Relaxed point defects in Li2ZnSnSe4 (I-4)

Each is one defect in a periodic cell, named by the atoms that it adds and removes. Nearby atoms may have rearranged, and its site needn't be the most stable one. Unless it was free, the lattice is the bulk crystal's, which may come from another functional.

Li in place of one Se atom (Li13Se23Sn6Zn6, charge +3), relaxed in r2SCAN+rVV10:
48
Lattice="2.9434 -8.8303 -5.618 2.9434 8.8303 -5.618 8.8303 -2.9434 5.618" pbc="T T T"
Li 6.007 0.036 -8.91
Li 5.841 -3.081 -8.688
Zn 9.237 -0.363 -7.896
Li 5.622 3.369 -7.94
Se 7.278 -1.474 -7.168
Se 4.496 1.315 -7.245
Se 4.333 -4.363 -7.109
Sn 6.267 -5.414 -6.014
Li 8.916 -2.923 -5.625
Li 2.961 -2.786 -5.63
Sn 5.907 0.021 -5.534
Se 4.507 4.311 -4.288
Se 13.09 -4.468 -4.204
Se 10.382 -1.445 -4.203
Se 7.438 1.485 -4.195
Se 7.362 -4.311 -4.102
Se 4.426 -1.427 -4.122
Li 8.846 -5.939 -2.851
Zn 11.632 -3.012 -2.85
Zn 6.012 2.967 -2.931
Zn 5.891 -2.795 -2.771
Li 8.912 0.006 -2.822
Li 2.887 0.084 -2.828
Se 10.395 1.568 -1.554
Se 10.249 -4.391 -1.463
Se 7.379 -1.405 -1.472
Se 4.487 1.561 -1.534
Se 7.355 4.417 -1.513
Se 10.436 -10.164 -1.408
Se 4.596 -4.3 -1.373
Se 1.547 -1.421 -1.383
Se 7.388 -7.335 -1.344
Li 11.066 5.226 -0.735
Li 11.805 -0.022 -0.204
Sn 8.754 2.827 -0.106
Sn 8.833 -2.871 -0.001
Li 5.921 0.056 -0.04
Sn 8.965 -8.748 0.093
Li 5.998 -5.78 0.12
Sn 3.021 -2.897 0.051
Se 10.377 -1.378 1.35
Se 10.416 -7.219 1.475
Se 4.424 -1.307 1.46
Se 7.387 1.406 1.454
Se 7.461 -4.31 1.575
Zn 8.907 -0.04 2.697
Zn 8.966 -5.783 2.795
Li 5.916 -2.783 2.82

Li in place of one Se atom (Li13Se23Sn6Zn6, charge -1), relaxed in r2SCAN+rVV10:
48
Lattice="2.9434 -8.8303 -5.618 2.9434 8.8303 -5.618 8.8303 -2.9434 5.618" pbc="T T T"
Li 6.238 0.178 -10.584
Li 5.896 -3.064 -8.392
Zn 9.051 -0.005 -8.089
Se 7.318 -1.349 -7.147
Se 4.474 1.435 -7.135
Se 4.442 -4.463 -6.971
Li 8.901 -2.87 -5.707
Li 3.082 3.02 -5.662
Li 2.973 -2.954 -5.595
Sn 5.857 0.005 -5.532
Sn 5.624 -6.127 -5.265
Li 8.762 3.015 -5.172
Se 7.372 -4.332 -4.389
Se 10.398 -1.401 -4.252
Se 4.553 4.449 -4.175
Se 13.149 -4.467 -4.099
Se 4.462 -1.54 -4.073
Se 7.261 1.442 -3.985
Zn 6.066 -3.041 -2.852
Zn 11.705 -2.875 -2.855
Li 8.697 -5.763 -2.845
Li 8.935 -0.029 -2.779
Li 3.04 -5.75 -2.712
Li 2.977 0.067 -2.736
Zn 5.802 2.981 -2.693
Se 6.924 -6.894 -1.451
Se 4.773 -4.569 -1.398
Se 10.335 -4.365 -1.442
Se 7.355 -1.479 -1.416
Se 10.376 1.61 -1.397
Se 7.491 4.355 -1.433
Se 4.399 1.574 -1.337
Se 1.332 -1.205 -1.233
Se 10.769 -10.459 -1.146
Li 10.496 4.704 -1.144
Sn 8.891 -8.646 -0.242
Sn 3.063 -2.916 -0.144
Sn 8.895 -2.879 0.028
Li 5.85 0.038 -0.007
Sn 8.703 2.767 0.17
Se 10.405 -1.371 1.398
Se 4.374 -1.307 1.543
Se 10.332 -7.259 1.582
Se 7.457 -4.3 1.608
Se 7.324 1.292 1.668
Zn 9.012 -5.757 2.862
Li 6.013 -2.596 2.877
Zn 9.008 -0.094 2.966

Zn in place of one Se atom (Li12Se23Sn6Zn7, charge +2), loosely relaxed in r2SCAN+rVV10:
48
Lattice="2.9434 -8.8303 -5.618 2.9434 8.8303 -5.618 8.8303 -2.9434 5.618" pbc="T T T"
Li 5.846 -3.001 -8.44
Li 5.737 3.057 -8.291
Zn 9.057 -0.348 -7.89
Se 4.403 1.426 -7.052
Se 4.34 -4.384 -7.045
Se 7.297 -1.552 -6.987
Li 2.932 2.906 -5.595
Sn 5.833 5.756 -5.61
Sn 5.581 -5.968 -5.469
Li 8.756 -3.034 -5.471
Sn 5.883 0.019 -5.539
Sn 11.782 0.051 -5.5
Se 4.423 -1.5 -4.157
Se 7.417 1.49 -4.156
Se 7.181 -4.49 -4.121
Se 13.181 -4.386 -4.062
Se 10.319 -1.474 -4.114
Se 4.441 4.334 -4.098
Li 3 0.099 -2.97
Zn 11.581 2.98 -2.933
Li 8.796 -5.872 -2.844
Zn 5.914 -2.893 -2.836
Zn 6.045 2.966 -2.837
Zn 11.722 -2.937 -2.744
Li 8.903 0.048 -2.722
Se 4.454 -4.356 -1.473
Se 7.322 -1.452 -1.492
Se 4.395 1.633 -1.517
Se 10.323 -10.145 -1.411
Se 7.339 -7.368 -1.41
Se 10.249 -4.366 -1.445
Se 1.513 -1.371 -1.36
Se 10.39 1.597 -1.376
Se 7.323 4.472 -1.432
Li 5.975 0.159 -0.167
Li 11.455 5.77 -0.094
Li 5.868 -5.85 -0.008
Li 11.741 -5.814 -0.037
Sn 8.795 -2.873 -0.006
Zn 2.854 0.256 -0.03
Sn 8.803 3.007 0.033
Se 4.248 -1.267 1.351
Se 7.341 1.491 1.428
Se 10.273 -7.208 1.509
Se 7.287 -4.321 1.452
Se 10.208 -1.392 1.486
Zn 8.808 0.125 2.808
Li 5.909 -2.832 2.887

Zn in place of one Se atom (Li12Se23Sn6Zn7, charge +4), loosely relaxed in r2SCAN+rVV10:
48
Lattice="2.9434 -8.8303 -5.618 2.9434 8.8303 -5.618 8.8303 -2.9434 5.618" pbc="T T T"
Li 5.852 -2.891 -8.584
Li 5.756 3.057 -8.349
Zn 9.021 -0.467 -7.795
Se 4.218 -4.273 -7.16
Se 4.463 1.401 -7.088
Se 7.265 -1.683 -6.886
Sn 6.101 -5.21 -5.924
Li 8.831 2.93 -5.55
Sn 5.823 5.619 -5.556
Sn 5.861 -0.003 -5.531
Sn 11.807 0.065 -5.506
Li 8.85 -2.933 -5.298
Se 13.153 -4.31 -4.096
Se 4.353 -1.473 -4.133
Se 10.365 -1.395 -4.052
Se 7.426 1.406 -4.113
Se 4.38 4.218 -4.078
Se 7.223 -4.407 -3.915
Li 2.821 0.076 -3.056
Zn 11.545 2.921 -3.015
Zn 6.184 3.038 -2.965
Li 8.786 -5.986 -2.743
Zn 11.71 -2.912 -2.723
Zn 5.762 -2.79 -2.71
Li 8.908 0.031 -2.643
Li 8.83 5.957 -2.641
Se 10.156 -4.323 -1.498
Se 10.344 -10.153 -1.412
Se 7.271 -7.433 -1.398
Se 4.474 -4.433 -1.429
Se 7.247 -1.395 -1.445
Se 4.296 1.634 -1.428
Se 10.387 1.621 -1.381
Se 7.22 4.464 -1.355
Se 1.532 -1.488 -1.339
Zn 3.161 -0.099 -0.283
Li 11.415 5.665 -0.226
Li 11.77 -0.071 -0.103
Li 11.646 -5.682 -0.037
Sn 8.723 -2.873 -0.018
Li 6.051 0.162 0.029
Sn 8.814 3.02 0.039
Se 4.231 -1.393 1.435
Se 10.206 -1.365 1.368
Se 10.299 -7.18 1.473
Se 7.26 -4.307 1.489
Se 7.383 1.547 1.508
Zn 8.78 -0.004 2.716

Zn in place of one Se atom (Li12Se23Sn6Zn7, charge -2), loosely relaxed in r2SCAN+rVV10:
48
Lattice="2.9434 -8.8303 -5.618 2.9434 8.8303 -5.618 8.8303 -2.9434 5.618" pbc="T T T"
Li 6.093 0.155 -10.755
Li 5.969 -3.024 -8.738
Zn 8.496 -0.215 -8.503
Li 5.405 3.402 -7.623
Se 4.407 -4.274 -7.284
Se 7.289 -1.693 -7.021
Se 4.315 1.267 -7.005
Li 9.078 -2.888 -5.756
Sn 5.794 -5.822 -5.694
Li 2.97 -3 -5.627
Sn 5.867 -0.176 -5.58
Li 8.92 2.774 -5.606
Se 7.622 -4.364 -4.467
Se 4.617 4.443 -4.501
Se 13.124 -4.38 -4.185
Se 7.311 1.395 -4.199
Se 4.446 -1.638 -4.058
Se 10.362 -1.473 -4.113
Zn 4.827 -6.911 -3.478
Zn 6.088 -3.219 -3.024
Zn 5.825 2.989 -2.994
Li 8.675 -5.945 -2.843
Zn 11.66 -3.049 -2.78
Li 2.85 0.001 -2.829
Li 8.782 -0.048 -2.755
Se 4.888 -5.055 -1.961
Se 4.402 1.583 -1.624
Se 7.413 4.359 -1.631
Se 7.207 -1.598 -1.499
Se 10.323 1.525 -1.47
Se 7.297 -7.557 -1.445
Se 10.229 -4.474 -1.416
Se 1.204 -1.171 -1.34
Se 10.57 -10.24 -1.191
Sn 3.213 -2.751 -0.442
Li 5.714 0.027 -0.075
Sn 8.746 -2.951 -0.014
Li 11.75 -0.002 0.03
Sn 8.763 2.928 -0.033
Sn 8.905 -8.765 0.083
Se 7.262 -4.394 1.445
Se 10.195 -1.426 1.4
Se 7.31 1.4 1.402
Se 4.353 -1.385 1.532
Se 10.278 -7.211 1.622
Zn 8.818 0.06 2.834
Zn 8.778 -5.66 2.91
Li 6.003 -2.739 2.898

Zn in place of one Se atom (Li12Se23Sn6Zn7, charge -4), loosely relaxed in r2SCAN+rVV10:
48
Lattice="2.9434 -8.8303 -5.618 2.9434 8.8303 -5.618 8.8303 -2.9434 5.618" pbc="T T T"
Li 6.114 0.078 -10.849
Li 6.037 -3.028 -8.422
Zn 8.52 -0.239 -8.387
Zn 6.26 0.789 -8.275
Se 4.172 1.833 -7.323
Se 4.447 -4.469 -7.164
Se 7.766 -2.038 -6.945
Li 3.049 -2.872 -5.797
Sn 6.177 -0.219 -5.682
Li 3.05 3.015 -5.504
Sn 5.56 -6.203 -5.443
Li 8.737 2.816 -5.395
Li 9.07 -3.176 -5.313
Se 7.324 -4.55 -4.313
Se 10.302 -1.321 -4.313
Se 4.619 4.414 -4.245
Se 4.51 -1.628 -4.138
Se 13.24 -4.334 -4.023
Se 7.402 1.398 -3.891
Zn 5.933 -3.203 -2.91
Zn 11.691 -2.701 -2.945
Li 3.007 -0.036 -2.87
Li 8.676 -5.982 -2.842
Li 2.529 -5.276 -2.819
Zn 5.901 2.949 -2.758
Li 8.969 -0.022 -2.658
Se 6.815 -7.235 -1.636
Se 4.603 -4.767 -1.553
Se 10.311 -4.311 -1.606
Se 7.279 -1.586 -1.509
Se 4.394 1.538 -1.496
Se 1.26 -1.204 -1.413
Se 10.522 1.526 -1.371
Se 7.398 4.405 -1.386
Se 10.673 -10.492 -1.343
Sn 8.778 -8.716 -0.422
Sn 3.043 -2.907 -0.29
Sn 8.803 -2.972 -0.056
Li 5.836 0.044 -0.101
Sn 8.91 2.937 0.045
Se 10.11 -6.981 1.177
Se 10.313 -1.478 1.333
Se 7.268 -4.361 1.426
Se 4.334 -1.323 1.41
Se 7.41 1.361 1.459
Zn 8.802 -5.7 2.811
Zn 8.903 -0.076 2.844
Li 5.9 -2.776 2.876

Zn in place of one Se atom (Li12Se23Sn6Zn7, charge +3, atomic moments summing to 0.6 μB), relaxed in r2SCAN+rVV10:
48
Lattice="2.9434 -8.8303 -5.618 2.9434 8.8303 -5.618 8.8303 -2.9434 5.618" pbc="T T T"
Li 5.889 -2.971 -8.454
Li 5.714 3.11 -8.254
Zn 9.048 -0.349 -7.833
Se 4.294 -4.377 -7.115
Se 4.415 1.416 -7.067
Se 7.301 -1.58 -6.938
Sn 5.746 -5.82 -5.665
Li 8.806 2.988 -5.551
Sn 5.835 5.761 -5.583
Sn 5.864 0.016 -5.543
Sn 11.792 0.07 -5.473
Li 8.781 -2.997 -5.404
Se 4.401 -1.522 -4.18
Se 7.179 -4.525 -4.065
Se 10.338 -1.452 -4.085
Se 7.401 1.454 -4.114
Se 4.427 4.315 -4.113
Se 13.154 -4.417 -4.029
Li 2.922 0.055 -3.056
Zn 11.556 2.987 -2.954
Zn 6.12 3.06 -2.907
Li 8.808 -5.92 -2.791
Zn 5.863 -2.884 -2.824
Zn 11.715 -2.937 -2.735
Li 8.926 0.046 -2.695
Se 4.414 1.587 -1.587
Se 10.227 -4.364 -1.458
Se 7.321 -1.465 -1.527
Se 10.34 -10.14 -1.37
Se 7.312 -7.358 -1.36
Se 4.467 -4.357 -1.43
Se 10.391 1.615 -1.376
Se 7.294 4.485 -1.381
Se 1.506 -1.365 -1.337
Li 6.025 0.112 -0.151
Zn 3.011 0.177 -0.185
Li 11.713 -5.798 -0.059
Li 11.409 5.717 -0.081
Sn 8.77 -2.886 -0.021
Li 11.762 -0.048 -0.027
Sn 8.796 2.989 0.046
Se 10.197 -1.383 1.428
Se 4.242 -1.248 1.386
Se 7.316 1.479 1.431
Se 10.278 -7.17 1.516
Se 7.264 -4.284 1.485
Zn 8.77 0.061 2.755
Li 5.897 -2.808 2.946

Zn in place of one Se atom (Li12Se23Sn6Zn7, charge -1, atomic moments summing to 0.6 μB), loosely relaxed in r2SCAN+rVV10:
48
Lattice="2.9434 -8.8303 -5.618 2.9434 8.8303 -5.618 8.8303 -2.9434 5.618" pbc="T T T"
Li 5.884 0.038 -10.998
Li 6.01 -3.066 -8.744
Zn 8.815 -0.076 -8.205
Se 4.409 -4.311 -7.307
Li 5.218 3.543 -7.321
Se 7.32 -1.591 -7.096
Se 4.332 1.259 -7.059
Sn 5.676 -5.99 -5.771
Li 8.955 -2.967 -5.738
Sn 5.86 -0.151 -5.589
Li 8.869 2.84 -5.539
Sn 11.896 0.045 -5.441
Se 4.655 4.427 -4.565
Se 7.441 -4.485 -4.49
Se 13.132 -4.435 -4.179
Se 7.313 1.375 -4.18
Se 4.432 -1.657 -4.132
Se 10.351 -1.526 -4.139
Zn 4.971 -6.763 -3.3
Zn 6.021 -3.22 -3.028
Zn 5.83 2.979 -2.999
Li 8.718 -5.939 -2.913
Li 2.87 -0.026 -2.923
Zn 11.661 -3.079 -2.791
Li 8.807 -0.077 -2.77
Se 4.711 -4.902 -1.804
Se 4.384 1.538 -1.685
Se 7.377 4.371 -1.632
Se 7.211 -1.628 -1.546
Se 10.341 1.518 -1.501
Se 10.22 -4.499 -1.443
Se 1.325 -1.24 -1.377
Se 10.514 -10.196 -1.267
Se 7.4 -7.434 -1.306
Sn 3.31 -2.68 -0.296
Li 5.776 0.049 -0.17
Li 11.784 -5.977 -0.054
Sn 8.771 2.925 -0.081
Sn 8.734 -2.978 -0.04
Li 11.708 -0.048 0.017
Se 7.305 1.405 1.331
Se 10.169 -1.449 1.385
Se 7.289 -4.391 1.485
Se 4.451 -1.217 1.584
Se 10.36 -7.256 1.675
Zn 8.8 0.086 2.762
Zn 8.829 -5.698 2.876
Li 5.972 -2.749 2.9

Zn in place of one Sn atom (Li12Se24Sn5Zn7, charge -2), relaxed in r2SCAN+rVV10:
48
Lattice="2.9434 -8.8303 -5.618 2.9434 8.8303 -5.618 8.8303 -2.9434 5.618" pbc="T T T"
Li 5.878 -0.001 -11.18
Li 5.959 -2.904 -8.38
Zn 8.763 -0.101 -8.352
Li 5.831 2.904 -8.374
Se 4.388 -4.445 -7.08
Se 7.331 -1.41 -7.014
Se 4.445 1.421 -7.006
Li 8.753 -2.897 -5.663
Sn 5.892 -5.899 -5.619
Li 2.993 -2.873 -5.593
Zn 5.89 0.003 -5.613
Sn 11.75 0.006 -5.601
Li 3.011 2.882 -5.645
Li 8.776 2.867 -5.582
Sn 5.896 5.86 -5.609
Se 7.31 -4.396 -4.15
Se 10.328 -1.513 -4.168
Se 4.469 -1.448 -4.228
Se 7.314 1.433 -4.215
Se 4.46 -7.38 -4.135
Se 13.199 -4.395 -4.114
Se 4.46 4.381 -4.144
Zn 5.782 -2.884 -2.894
Li 2.978 -0.083 -2.855
Li 8.802 0.044 -2.864
Zn 5.987 2.87 -2.899
Li 8.834 -5.889 -2.826
Zn 11.784 2.933 -2.793
Li 8.806 5.88 -2.812
Zn 11.837 -2.834 -2.718
Se 7.344 -7.402 -1.487
Se 4.455 -4.392 -1.454
Se 10.322 -4.371 -1.476
Se 7.338 -1.524 -1.49
Se 4.427 1.517 -1.5
Se 10.323 -10.274 -1.441
Se 1.433 -1.501 -1.422
Se 10.345 1.49 -1.43
Se 7.311 4.382 -1.435
Li 5.882 0 -0.071
Sn 8.819 -2.949 -0.013
Sn 8.844 2.963 0.003
Se 10.283 -7.314 1.436
Se 4.396 -1.427 1.428
Se 7.392 1.429 1.434
Se 7.384 -4.46 1.457
Se 10.262 -1.465 1.469
Zn 8.835 -0.005 2.817

Sn in place of one Se atom (Li12Se23Sn7Zn6, charge -2), relaxed in r2SCAN+rVV10:
48
Lattice="2.9434 -8.8303 -5.618 2.9434 8.8303 -5.618 8.8303 -2.9434 5.618" pbc="T T T"
Li 6.061 -2.93 -8.592
Li 5.233 3.091 -8.13
Se 4.524 -4.347 -7.243
Se 7.429 -1.503 -7.023
Se 4.238 1.278 -6.819
Sn 5.905 -5.931 -5.671
Li 3.046 -2.985 -5.692
Li 9.045 -2.856 -5.693
Li 8.78 2.893 -5.695
Li 14.476 -2.91 -5.557
Sn 5.934 -0.128 -5.528
Li 2.943 3.021 -5.449
Se 7.575 -4.379 -4.426
Se 4.634 4.494 -4.34
Se 13.147 -4.397 -4.107
Se 4.477 -1.629 -4.081
Se 10.408 -1.432 -4.085
Se 7.369 1.447 -4.141
Sn 4.261 -7.2 -3.817
Zn 5.968 -3.304 -3.005
Li 8.755 -5.934 -2.874
Zn 5.867 3.001 -2.924
Zn 5.936 -8.8 -2.78
Li 2.88 -0.033 -2.825
Zn 11.708 -2.996 -2.728
Li 8.798 -0.051 -2.701
Se 4.573 -5.105 -2.087
Se 4.479 1.509 -1.609
Se 7.203 -1.685 -1.525
Se 7.415 4.383 -1.538
Se 10.384 -10.129 -1.376
Se 7.362 -7.388 -1.367
Se 10.254 -4.465 -1.433
Se 10.359 1.532 -1.42
Se 1.334 -1.278 -1.309
Sn 3.327 -2.849 -0.283
Li 5.807 -0.032 -0.071
Sn 8.748 -2.986 -0.001
Sn 8.796 2.938 0.011
Sn 8.906 -8.686 0.109
Se 10.182 -1.462 1.434
Se 7.346 1.396 1.394
Se 10.256 -7.075 1.541
Se 7.251 -4.424 1.452
Se 4.483 -1.338 1.588
Zn 8.864 0.097 2.822
Zn 8.791 -5.652 2.934
Li 5.953 -2.799 2.868

Sn in place of one Se atom (Li12Se23Sn7Zn6, charge -1, atomic moments summing to 0.6 μB), relaxed in r2SCAN+rVV10:
48
Lattice="2.9434 -8.8303 -5.618 2.9434 8.8303 -5.618 8.8303 -2.9434 5.618" pbc="T T T"
Li 6.064 -3.042 -8.771
Zn 8.874 -0.028 -8.13
Se 4.522 -4.321 -7.253
Li 5.168 3.603 -7.222
Se 7.339 -1.565 -7.076
Se 4.313 1.267 -6.993
Li 9.026 -2.895 -5.784
Sn 5.919 -5.888 -5.709
Li 2.999 -3.058 -5.63
Sn 5.862 -0.162 -5.553
Li 8.795 2.89 -5.609
Li 14.514 -2.985 -5.548
Sn 11.864 0.061 -5.428
Se 4.704 4.438 -4.599
Se 7.605 -4.383 -4.441
Se 13.117 -4.448 -4.155
Se 7.343 1.374 -4.183
Se 4.45 -1.662 -4.075
Se 10.351 -1.518 -4.118
Sn 4.262 -7.114 -3.73
Zn 6.026 -3.276 -3.022
Zn 5.865 2.993 -3.038
Li 8.768 -5.936 -2.864
Li 2.883 -0.012 -2.861
Zn 11.674 -3.062 -2.764
Li 8.785 -0.092 -2.731
Se 4.67 -5.118 -2.072
Se 4.465 1.552 -1.667
Se 7.398 4.379 -1.647
Se 7.198 -1.679 -1.511
Se 10.33 1.512 -1.477
Se 10.266 -4.492 -1.392
Se 1.341 -1.276 -1.362
Se 10.433 -10.134 -1.332
Se 7.409 -7.37 -1.266
Sn 3.411 -2.679 -0.35
Li 5.822 0.05 -0.124
Sn 8.761 2.933 -0.07
Sn 8.755 -2.984 -0.001
Li 11.703 -0.021 0.074
Se 10.183 -1.453 1.43
Se 7.341 1.408 1.373
Se 7.267 -4.399 1.479
Se 4.411 -1.162 1.579
Se 10.319 -7.257 1.683
Li 5.94 -2.714 2.833
Zn 8.865 0.119 2.808
Zn 8.807 -5.695 2.895

Sn in place of one Zn atom (Li12Se24Sn7Zn5, charge +2), loosely relaxed in r2SCAN+rVV10:
48
Lattice="2.9434 -8.8303 -5.618 2.9434 8.8303 -5.618 8.8303 -2.9434 5.618" pbc="T T T"
Li 5.871 -2.911 -8.392
Se 4.38 -4.437 -7.103
Se 7.408 -1.433 -7.093
Se 4.386 1.448 -7.112
Sn 5.796 -0.082 -5.69
Li 8.763 -2.888 -5.565
Sn 5.802 -5.805 -5.542
Se 4.431 -7.406 -4.172
Se 13.226 -4.367 -4.156
Se 10.325 -1.504 -4.172
Se 7.372 1.456 -4.239
Se 4.408 4.41 -4.241
Se 7.353 -4.396 -4.139
Se 4.44 -1.525 -4.148
Li 2.889 -0.035 -2.884
Zn 5.903 -8.785 -2.803
Li 2.945 -5.892 -2.831
Li 8.832 -5.891 -2.77
Zn 5.92 -2.938 -2.799
Zn 11.737 -2.948 -2.81
Li 8.872 -0.054 -2.759
Sn 5.895 2.929 -2.806
Se 10.304 -10.284 -1.453
Se 4.451 -4.394 -1.483
Se 10.327 -4.383 -1.453
Se 1.428 -1.487 -1.456
Se 10.349 1.512 -1.477
Se 7.326 -7.379 -1.438
Se 7.331 -1.498 -1.447
Se 4.4 1.455 -1.387
Se 7.37 4.422 -1.377
Sn 3.027 -2.868 -0.079
Li 11.71 -0.083 -0.066
Sn 8.831 -8.823 0.006
Li 11.747 -5.895 -0.012
Li 5.954 -5.81 -0.044
Sn 8.84 -2.946 0.002
Li 5.954 -0.056 0.057
Sn 8.911 2.86 0.092
Se 10.287 -7.347 1.456
Se 7.403 -4.44 1.466
Se 4.385 -1.439 1.482
Se 10.265 -1.432 1.46
Se 7.377 1.442 1.492
Zn 8.863 -5.888 2.77
Li 5.927 -2.925 2.755
Zn 8.808 -0.038 2.829
Li 8.807 -2.931 5.596

Zn in place of one Li atom (Li23Se48Sn12Zn13, charge +1), relaxed in r2SCAN+rVV10:
96
Lattice="-8.8303 -8.8303 -5.618 8.8303 -8.8303 -5.618 5.8869 -5.8869 11.2359" pbc="T T T"
Se 1.473 -16.182 -9.763
Zn -0.001 -14.718 -8.425
Se 1.5 -19.109 -7.085
Se -4.389 -13.227 -7.071
Se 1.467 -13.247 -7.088
Sn 0.052 -17.663 -5.594
Li 2.966 -14.739 -5.612
Sn -0.045 -11.776 -5.588
Sn 5.888 -11.789 -5.626
Se 4.447 -19.156 -4.169
Se 4.437 -13.271 -4.162
Se 1.446 -10.301 -4.166
Se 7.34 -10.284 -4.174
Se -4.468 -10.249 -4.166
Se -1.438 -7.391 -4.167
Se 4.447 -7.39 -4.157
Se 1.46 -16.143 -4.144
Se -1.463 -13.289 -4.141
Zn 5.896 -8.846 -2.853
Li 2.963 -17.661 -2.805
Zn 0.001 -14.714 -2.777
Zn 5.883 -14.718 -2.807
Li -2.964 -11.758 -2.804
Li 2.966 -11.766 -2.792
Li 8.825 -11.787 -2.812
Zn -5.874 -8.828 -2.765
Zn -0.002 -8.832 -2.81
Li -2.927 -5.892 -2.815
Li 2.938 -5.886 -2.812
Se 4.463 -22.072 -1.48
Se 1.453 -13.267 -1.453
Se 7.322 -13.272 -1.456
Se -1.44 -10.278 -1.46
Se 4.48 -10.248 -1.452
Se -4.434 -7.376 -1.459
Se 1.449 -7.393 -1.47
Se 7.363 -7.362 -1.469
Se -1.436 -4.392 -1.462
Se -1.434 -16.168 -1.448
Se 4.448 -16.164 -1.449
Li 5.903 -17.643 -0.006
Sn 2.955 -14.713 0.003
Sn 8.83 -14.711 -0.007
Li 0.003 -11.774 0
Li 5.889 -11.774 0.009
Sn -2.931 -8.828 -0.001
Sn 2.945 -8.826 0
Li 0.008 -5.893 -0.005
Li 5.868 -5.873 0.009
Sn 2.934 -2.947 0.004
Li -0.011 -0.018 -0.01
Se 4.414 -19.144 1.467
Se 1.536 -16.245 1.458
Se 7.374 -16.205 1.454
Se -1.484 -13.232 1.454
Se 4.383 -13.215 1.474
Se 10.272 -13.216 1.457
Se 1.499 -10.328 1.455
Se 7.392 -10.302 1.455
Se -1.5 -7.326 1.458
Se 4.397 -7.334 1.452
Se 1.503 -4.45 1.464
Zn 8.819 -17.648 2.763
Li 0.015 -14.739 2.796
Li 5.891 -14.703 2.816
Li 11.754 -14.742 2.804
Zn -2.936 -11.783 2.773
Zn 2.937 -11.764 2.815
Zn 8.834 -11.769 2.81
Li 0.004 -8.822 2.799
Li 5.884 -8.823 2.821
Zn 2.951 -5.894 2.812
Zn 2.941 -17.668 2.854
Se -1.523 -10.318 4.143
Se 4.389 -16.217 4.159
Se 10.244 -16.246 4.165
Se 1.478 -13.216 4.17
Se 7.392 -13.203 4.16
Se 4.383 -10.328 4.163
Se 10.297 -10.325 4.171
Se 1.499 -7.332 4.163
Se 4.392 -4.45 4.158
Li 2.937 -14.708 5.622
Li 8.818 -14.723 5.611
Sn 5.888 -11.765 5.621
Sn 11.776 -11.829 5.585
Sn -0.002 -11.725 5.592
Li 2.95 -8.823 5.619
Li 8.836 -8.837 5.631
Sn 5.888 -5.891 5.619
Li 2.953 -2.954 5.618
Se 1.443 -10.277 7.085
Se 7.333 -10.273 7.082
Se 4.448 -7.386 7.08
Zn 5.89 -8.827 8.43
Se 7.337 -7.38 9.781

One interstitial Li atom (Li25Se48Sn12Zn12, charge +1), relaxed in r2SCAN+rVV10:
97
Lattice="-8.8303 -8.8303 -5.618 8.8303 -8.8303 -5.618 5.8869 -5.8869 11.2359" pbc="T T T"
Se 1.514 -16.188 -9.773
Li -0.007 -14.714 -8.429
Se 1.518 -19.089 -7.068
Se -4.386 -13.221 -7.072
Se 1.5 -13.218 -7.088
Li 2.855 -14.738 -5.631
Sn -5.877 -11.774 -5.618
Sn -0.007 -11.783 -5.629
Sn 5.885 -11.63 -5.625
Li -8.805 -8.812 -5.604
Se -1.438 -13.29 -4.168
Se 4.483 -13.275 -4.199
Se -4.425 -10.274 -4.163
Se 1.455 -10.303 -4.171
Se -1.428 -7.413 -4.173
Se 4.436 -7.392 -4.155
Se 4.423 -19.219 -4.132
Se 1.44 -16.176 -4.147
Se 7.352 -10.235 -4.124
Zn -5.911 -8.851 -2.859
Li -2.94 -5.892 -2.948
Li 2.934 -17.67 -2.803
Zn -0.005 -14.723 -2.801
Li -2.948 -11.813 -2.827
Li 2.946 -11.79 -2.808
Li 8.854 -11.767 -2.799
Zn 0.028 -8.843 -2.829
Zn 5.874 -8.799 -2.777
Li 2.948 -5.896 -2.799
Zn 5.884 -14.725 -2.688
Se -1.44 -16.176 -1.454
Se 1.457 -13.288 -1.469
Se 7.343 -13.262 -1.458
Se -1.399 -10.343 -1.485
Se 4.452 -10.288 -1.464
Se 1.447 -7.408 -1.464
Se 4.438 -22.074 -1.435
Se 4.432 -16.179 -1.443
Se -4.39 -7.427 -1.439
Se 7.337 -7.373 -1.448
Se -1.484 -4.361 -1.438
Li 5.886 -17.676 0.011
Sn 2.931 -14.724 0.016
Sn 8.839 -14.72 0.001
Li 0.03 -11.82 0.011
Li 5.882 -11.778 0.009
Sn -2.931 -8.993 -0.006
Sn 2.949 -8.848 -0.005
Sn 8.826 -8.83 0.003
Li -2.934 -5.897 -0.049
Li 0.096 -5.879 0
Li 5.88 -5.891 0.002
Se -1.538 -7.349 1.427
Se 4.382 -19.112 1.459
Se 1.49 -16.226 1.468
Se 7.379 -16.207 1.453
Se -1.497 -13.239 1.461
Se 4.382 -13.222 1.459
Se 10.27 -13.216 1.46
Se 1.493 -10.331 1.452
Se 7.38 -10.332 1.456
Se 4.387 -7.345 1.45
Se 1.517 -4.431 1.473
Zn 2.944 -17.667 2.811
Zn 8.808 -17.662 2.794
Li -0.009 -14.735 2.823
Li 5.879 -14.716 2.809
Li 11.784 -14.701 2.79
Zn -2.936 -11.828 2.838
Zn 2.938 -11.771 2.806
Zn 8.826 -11.766 2.811
Li 0.006 -8.837 2.81
Li 5.884 -8.835 2.811
Zn 2.955 -5.901 2.807
Se 10.237 -16.166 4.133
Se 7.387 -13.221 4.146
Se -1.514 -10.333 4.148
Se 1.491 -7.329 4.149
Se 4.386 -16.22 4.153
Se 1.498 -13.217 4.156
Se 4.38 -10.335 4.159
Se 10.274 -10.335 4.163
Se 4.391 -4.462 4.164
Li 2.947 -14.721 5.601
Li 8.804 -14.693 5.63
Sn 0.005 -11.761 5.6
Sn 5.883 -11.785 5.6
Sn 11.768 -11.782 5.622
Li 2.942 -8.825 5.599
Li 8.828 -8.842 5.625
Sn 5.887 -5.904 5.619
Li 2.931 -2.977 5.604
Se 1.437 -10.254 7.061
Se 7.332 -10.305 7.076
Se 4.436 -7.399 7.078
Zn 5.922 -8.825 8.376
Se 7.308 -7.405 9.793
